Relaxed point defects in CsPrSe2 (R-3m)

Each is one defect in a periodic cell, named by the atoms that it adds and removes. Nearby atoms may have rearranged, and its site needn't be the most stable one. Unless it was free, the lattice is the bulk crystal's, which may come from another functional.

One interstitial Li atom (Cs23LiPr23Se46, charge +1), relaxed in r2SCAN+rVV10:
93
Lattice="-13.154 2.5315 -8.3494 -10.9617 -11.3917 0 -13.154 5.063 8.3494" pbc="T T T"
Cs -13.155 2.526 -8.344
Se -26.302 -7.588 -5.815
Se -21.909 -7.593 -5.807
Se -24.109 -3.78 -5.795
Se -19.729 -3.803 -5.777
Se -15.356 -3.787 -5.794
Se -17.542 -0.005 -5.806
Se -13.145 -0.004 -5.811
Pr -17.55 -10.116 -4.163
Pr -28.497 -6.321 -4.214
Pr -24.104 -6.322 -4.212
Pr -19.732 -6.328 -4.169
Pr -15.364 -6.288 -4.166
Pr -26.308 -2.521 -4.19
Pr -21.919 -2.54 -4.161
Pr -17.546 -2.521 -4.169
Pr -13.168 -2.518 -4.173
Pr -19.73 1.257 -4.187
Pr -15.345 1.262 -4.213
Pr -10.955 1.266 -4.197
Se -19.725 -8.872 -2.561
Se -30.67 -5.061 -2.559
Se -21.931 -5.077 -2.554
Se -17.548 -5.052 -2.551
Se -26.308 -5.049 -2.594
Se -13.162 -5.046 -2.554
Se -28.506 -1.255 -2.561
Se -19.733 -1.258 -2.552
Se -10.976 -1.251 -2.56
Se -15.35 -1.244 -2.561
Se -21.91 2.527 -2.556
Se -17.54 2.534 -2.596
Se -13.142 2.53 -2.598
Se -15.379 -8.827 -2.519
Se -24.123 -1.278 -2.548
Se -6.619 -1.256 -2.522
Cs -15.341 3.799 -0.276
Cs -21.93 -7.612 -0.003
Cs -17.566 -7.575 0.01
Cs -13.156 -7.551 0.024
Cs -8.75 -7.58 0.02
Cs -32.857 -3.794 0.012
Cs -28.481 -3.795 -0.001
Cs -24.137 -3.812 -0.003
Cs -19.733 -3.792 -0.005
Cs -15.355 -3.78 -0.006
Cs -10.971 -3.783 0.002
Cs -6.6 -3.819 0.035
Cs -30.7 -0.027 0.022
Cs -26.318 -0.016 0.014
Cs -21.934 -0.009 -0.006
Cs -17.546 0.019 -0.009
Cs -13.156 0.026 -0.004
Cs -8.788 0.002 0.012
Cs -4.375 -0.005 0.006
Cs -28.506 3.802 0.009
Cs -24.081 3.781 0.022
Cs -19.709 3.784 -0.007
Se -15.356 -6.31 2.547
Se -6.576 1.263 2.541
Se -24.185 -6.373 2.583
Se -19.75 -6.329 2.565
Se -21.947 -2.553 2.562
Se -30.68 -2.546 2.57
Se -26.314 -2.512 2.576
Se -17.539 -2.516 2.562
Se -13.162 -2.504 2.56
Se -8.772 -2.542 2.562
Se -24.126 1.269 2.557
Se -19.758 1.251 2.57
Se -15.349 1.342 2.584
Se -10.941 1.252 2.579
Se -17.473 5.023 2.582
Se -21.893 5.058 2.558
Li -15.349 3.796 2.77
Pr -21.918 -5.066 4.182
Pr -17.539 -5.064 4.171
Pr -19.76 -1.295 4.175
Pr -15.351 -1.282 4.182
Pr -10.937 -1.297 4.187
Pr -24.118 -1.231 4.186
Pr -21.962 2.531 4.183
Pr -8.728 2.523 4.181
Pr -26.314 -4.908 4.294
Pr -17.677 2.45 4.289
Pr -13.02 2.45 4.293
Se -15.35 3.794 5.69
Se -24.089 -3.769 5.827
Se -19.748 -3.815 5.791
Se -21.927 0.003 5.799
Se -17.559 -0.048 5.826
Se -13.147 -0.044 5.828
Se -10.918 3.804 5.826
